Relaxed structures from a DFT study of CH2CHCH adsorbed on Al/Rh-terminated RhAl(110)

They can include metastable forms and reference structures, such as a clean host or a free molecule. Learned potentials proposed many of the starting structures, and made any amorphous part.

A slab (Al32C3H4Rh32), relaxed in rev-vdW-DF2 with the first 32 atoms held:
71
Lattice="10.3569 0 0 -3.4523 9.7646 0 0 0 22.5" pbc="T T F"
Rh 0.863 1.221 6
Al 3.452 1.221 6
Rh 6.042 1.221 6
Al 8.631 1.221 6
Al 0 3.662 6
Rh 2.589 3.662 6
Al 5.178 3.662 6
Rh 7.768 3.662 6
Rh -0.863 6.103 6
Al 1.726 6.103 6
Rh 4.315 6.103 6
Al 6.905 6.103 6
Al -1.726 8.544 6
Rh 0.863 8.544 6
Al 3.452 8.544 6
Rh 6.042 8.544 6
Al 0 0 8.114
Rh 2.589 0 8.114
Al 5.178 0 8.114
Rh 7.768 0 8.114
Rh -0.863 2.441 8.114
Al 1.726 2.441 8.114
Rh 4.315 2.441 8.114
Al 6.905 2.441 8.114
Al -1.726 4.882 8.114
Rh 0.863 4.882 8.114
Al 3.452 4.882 8.114
Rh 6.042 4.882 8.114
Rh -2.589 7.324 8.114
Al 0 7.324 8.114
Rh 2.589 7.324 8.114
Al 5.179 7.324 8.114
Rh 0.865 1.22 10.184
Al 3.451 1.224 10.248
Rh 6.033 1.213 10.201
Al 8.628 1.221 10.247
Al 0.009 3.674 10.238
Rh 2.619 3.657 10.195
Rh 7.766 3.659 10.186
Rh -0.869 6.107 10.182
Al 1.727 6.097 10.234
Rh 4.323 6.098 10.188
Al 6.904 6.106 10.248
Al -1.736 8.539 10.25
Rh 0.862 8.546 10.197
Rh 6.015 8.558 10.207
Al 5.181 3.664 10.255
Al 3.458 8.543 10.266
Rh 2.557 0.006 12.243
Rh -0.839 2.458 12.228
Rh 0.866 4.895 12.246
Rh 2.583 7.287 12.241
Rh 7.806 0.047 12.328
Rh 4.258 2.405 12.332
Rh 6.052 4.88 12.258
Rh 7.759 7.32 12.257
Al 1.697 2.485 12.409
Al 6.888 2.454 12.355
Al -1.71 4.893 12.437
Al -0.02 7.308 12.434
Al 5.171 7.326 12.434
Al 1.746 9.686 12.394
Al -3.44 9.757 12.434
Al 3.454 4.851 12.472
C 4.549 1.22 14.038
C 7.066 1.005 14.254
H 7.252 2.083 14.468
C 5.678 0.665 14.612
H 3.617 0.936 14.553
H 7.821 0.468 14.841
H 2.1 9.695 15.422

A slab (Al32C3H4Rh32), relaxed in rev-vdW-DF2 with the first 32 atoms held:
71
Lattice="10.3569 0 0 -3.4523 9.7646 0 0 0 22.5" pbc="T T F"
Rh 0.863 1.221 6
Al 3.452 1.221 6
Rh 6.042 1.221 6
Al 8.631 1.221 6
Al 0 3.662 6
Rh 2.589 3.662 6
Al 5.178 3.662 6
Rh 7.768 3.662 6
Rh -0.863 6.103 6
Al 1.726 6.103 6
Rh 4.315 6.103 6
Al 6.905 6.103 6
Al -1.726 8.544 6
Rh 0.863 8.544 6
Al 3.452 8.544 6
Rh 6.042 8.544 6
Al 0 0 8.114
Rh 2.589 0 8.114
Al 5.178 0 8.114
Rh 7.768 0 8.114
Rh -0.863 2.441 8.114
Al 1.726 2.441 8.114
Rh 4.315 2.441 8.114
Al 6.905 2.441 8.114
Al -1.726 4.882 8.114
Rh 0.863 4.882 8.114
Al 3.452 4.882 8.114
Rh 6.042 4.882 8.114
Rh -2.589 7.324 8.114
Al 0 7.324 8.114
Rh 2.589 7.324 8.114
Al 5.179 7.324 8.114
Rh 0.88 1.214 10.187
Al 3.46 1.233 10.25
Rh 6.035 1.223 10.184
Al 8.63 1.216 10.242
Al 0.001 3.662 10.232
Rh 2.598 3.664 10.18
Al 5.181 3.666 10.247
Rh 7.759 3.663 10.176
Rh -0.874 6.122 10.204
Al 1.726 6.106 10.244
Rh 4.321 6.1 10.187
Rh 0.84 8.546 10.199
Al 3.448 8.543 10.24
Rh 6.051 8.525 10.198
Al 6.902 6.108 10.261
Al -1.73 8.552 10.284
Rh 7.742 0.004 12.246
Rh 9.484 2.449 12.239
Rh 0.856 4.874 12.232
Rh 2.578 7.334 12.24
Rh 2.565 0.059 12.329
Rh 4.316 2.459 12.254
Rh 6.044 4.886 12.259
Al 8.626 4.87 12.347
Al 10.308 0.023 12.417
Al 6.899 2.437 12.433
Al 1.71 2.465 12.418
Al 3.446 4.897 12.421
Rh -2.605 7.39 12.356
Al 1.706 9.758 12.409
Al 0.016 7.316 12.524
Al 5.168 7.335 12.456
C -1.544 7.085 14.143
C -0.602 9.417 14.457
H -1.593 6.112 14.655
H 1.945 0.208 14.76
C -0.739 7.994 14.799
H 3.712 0.121 14.951
H -0.19 7.643 15.687

A slab (Al32C3H4Rh32), relaxed in rev-vdW-DF2 with the first 32 atoms held:
71
Lattice="10.3569 0 0 -3.4523 9.7646 0 0 0 22.5" pbc="T T F"
Rh 0.863 1.221 6
Al 3.452 1.221 6
Rh 6.042 1.221 6
Al 8.631 1.221 6
Al 0 3.662 6
Rh 2.589 3.662 6
Al 5.178 3.662 6
Rh 7.768 3.662 6
Rh -0.863 6.103 6
Al 1.726 6.103 6
Rh 4.315 6.103 6
Al 6.905 6.103 6
Al -1.726 8.544 6
Rh 0.863 8.544 6
Al 3.452 8.544 6
Rh 6.042 8.544 6
Al 0 0 8.114
Rh 2.589 0 8.114
Al 5.178 0 8.114
Rh 7.768 0 8.114
Rh -0.863 2.441 8.114
Al 1.726 2.441 8.114
Rh 4.315 2.441 8.114
Al 6.905 2.441 8.114
Al -1.726 4.882 8.114
Rh 0.863 4.882 8.114
Al 3.452 4.882 8.114
Rh 6.042 4.882 8.114
Rh -2.589 7.324 8.114
Al 0 7.324 8.114
Rh 2.589 7.324 8.114
Al 5.179 7.324 8.114
Rh 0.859 1.228 10.183
Al 3.454 1.215 10.23
Rh 6.047 1.211 10.179
Al 8.635 1.227 10.243
Rh 2.584 3.658 10.181
Al 5.184 3.652 10.239
Rh 7.777 3.653 10.178
Rh -0.842 6.106 10.222
Rh 4.298 6.114 10.197
Al 6.907 6.099 10.22
Al -1.728 8.545 10.244
Rh 0.875 8.506 10.242
Al 3.459 8.545 10.249
Rh 6.032 8.557 10.172
Al 0.01 3.669 10.253
Al 1.734 6.109 10.287
Rh 2.59 0.024 12.235
Rh 7.783 0.01 12.244
Rh 4.339 2.409 12.245
Rh 6.066 4.87 12.234
Rh 7.71 7.319 12.22
Rh -0.855 2.458 12.255
Rh 0.969 4.899 12.316
Al 0.011 0.011 12.41
Al 6.913 2.441 12.434
Al 1.743 2.454 12.443
Al 3.535 4.815 12.396
Al 8.629 4.883 12.386
Rh 2.741 7.28 12.408
Al 5.217 7.308 12.422
Al 1.729 9.733 12.372
Al -0.179 7.377 12.612
C 0.627 6.258 14.039
C 1.957 6.649 14.46
C 2.396 8.004 14.485
H 1.616 8.766 14.62
H 0.105 5.569 14.72
H 2.584 5.916 14.993
H 3.334 8.245 14.989

A slab (Al32C3H4Rh32), relaxed in rev-vdW-DF2 with the first 32 atoms held:
71
Lattice="10.3569 0 0 -3.4523 9.7646 0 0 0 22.5" pbc="T T F"
Rh 0.863 1.221 6
Al 3.452 1.221 6
Rh 6.042 1.221 6
Al 8.631 1.221 6
Al 0 3.662 6
Rh 2.589 3.662 6
Al 5.178 3.662 6
Rh 7.768 3.662 6
Rh -0.863 6.103 6
Al 1.726 6.103 6
Rh 4.315 6.103 6
Al 6.905 6.103 6
Al -1.726 8.544 6
Rh 0.863 8.544 6
Al 3.452 8.544 6
Rh 6.042 8.544 6
Al 0 0 8.114
Rh 2.589 0 8.114
Al 5.178 0 8.114
Rh 7.768 0 8.114
Rh -0.863 2.441 8.114
Al 1.726 2.441 8.114
Rh 4.315 2.441 8.114
Al 6.905 2.441 8.114
Al -1.726 4.882 8.114
Rh 0.863 4.882 8.114
Al 3.452 4.882 8.114
Rh 6.042 4.882 8.114
Rh -2.589 7.324 8.114
Al 0 7.324 8.114
Rh 2.589 7.324 8.114
Al 5.179 7.324 8.114
Rh 0.872 1.212 10.183
Rh 6.035 1.226 10.18
Al 8.628 1.221 10.233
Al 0.015 3.649 10.237
Rh 2.607 3.651 10.179
Rh 7.726 3.692 10.233
Rh -0.884 6.115 10.205
Al 1.725 6.102 10.225
Rh 4.347 6.084 10.212
Rh 0.846 8.549 10.176
Rh 6.067 8.544 10.185
Al 3.443 8.551 10.233
Al 3.452 1.215 10.255
Al 5.176 3.655 10.282
Al 6.9 6.114 10.274
Al -1.729 8.547 10.255
Rh 7.757 0.009 12.237
Rh 9.502 2.401 12.235
Rh 0.904 4.885 12.23
Rh 2.574 7.32 12.221
Rh 4.319 2.421 12.272
Al -1.59 4.799 12.346
Rh -0.873 9.743 12.264
Al 1.721 2.436 12.433
Al 6.914 2.404 12.428
Al 3.446 4.882 12.388
Al 0.005 7.313 12.418
Rh 7.673 7.285 12.388
Al 5.118 7.395 12.352
Al 1.725 9.746 12.431
Rh 6.054 4.884 12.469
Al 6.887 9.743 12.459
C 7.731 5.959 13.973
H -1.641 5.607 14.367
C 5.307 5.516 14.489
H 5.023 6.575 14.548
C 6.688 5.189 14.581
H 4.596 4.866 15.007
H 6.971 4.309 15.173

A slab (Al32C3H4Rh32), relaxed in rev-vdW-DF2 with the first 32 atoms held:
71
Lattice="10.3569 0 0 -3.4523 9.7646 0 0 0 22.5" pbc="T T F"
Rh 0.863 1.221 6
Al 3.452 1.221 6
Rh 6.042 1.221 6
Al 8.631 1.221 6
Al 0 3.662 6
Rh 2.589 3.662 6
Al 5.178 3.662 6
Rh 7.768 3.662 6
Rh -0.863 6.103 6
Al 1.726 6.103 6
Rh 4.315 6.103 6
Al 6.905 6.103 6
Al -1.726 8.544 6
Rh 0.863 8.544 6
Al 3.452 8.544 6
Rh 6.042 8.544 6
Al 0 0 8.114
Rh 2.589 0 8.114
Al 5.178 0 8.114
Rh 7.768 0 8.114
Rh -0.863 2.441 8.114
Al 1.726 2.441 8.114
Rh 4.315 2.441 8.114
Al 6.905 2.441 8.114
Al -1.726 4.882 8.114
Rh 0.863 4.882 8.114
Al 3.452 4.882 8.114
Rh 6.042 4.882 8.114
Rh -2.589 7.324 8.114
Al 0 7.324 8.114
Rh 2.589 7.324 8.114
Al 5.179 7.324 8.114
Rh 0.861 1.221 10.183
Al 3.453 1.223 10.235
Rh 6.04 1.223 10.179
Al 8.629 1.217 10.236
Rh 2.572 3.668 10.192
Al 5.172 3.653 10.239
Rh 7.768 3.664 10.189
Rh -0.858 6.105 10.226
Rh 4.319 6.099 10.176
Al 6.909 6.102 10.234
Rh 0.858 8.537 10.209
Rh 6.062 8.538 10.2
Al 3.46 8.552 10.24
Al 0.002 3.663 10.25
Al 1.719 6.102 10.251
Al -1.726 8.536 10.272
Rh 2.588 0.045 12.247
Rh 7.768 0.014 12.249
Rh 4.312 2.434 12.249
Rh 9.473 2.43 12.236
Rh 6.013 4.878 12.228
Rh 2.648 7.318 12.223
Rh 0.923 4.874 12.295
Rh 7.678 7.297 12.306
Al 5.2 0.018 12.422
Al 10.351 0.002 12.436
Al 6.886 2.431 12.435
Al 1.721 2.458 12.434
Al 3.48 4.856 12.416
Al 8.632 4.858 12.382
Al 5.151 7.351 12.422
Al 0 7.433 12.467
C 0.3 6.198 14.029
C 8.165 6.018 14.23
H -2.346 7.136 14.306
C -0.847 5.626 14.595
H 1.205 6.106 14.641
H 7.357 5.494 14.748
H -0.75 4.874 15.392
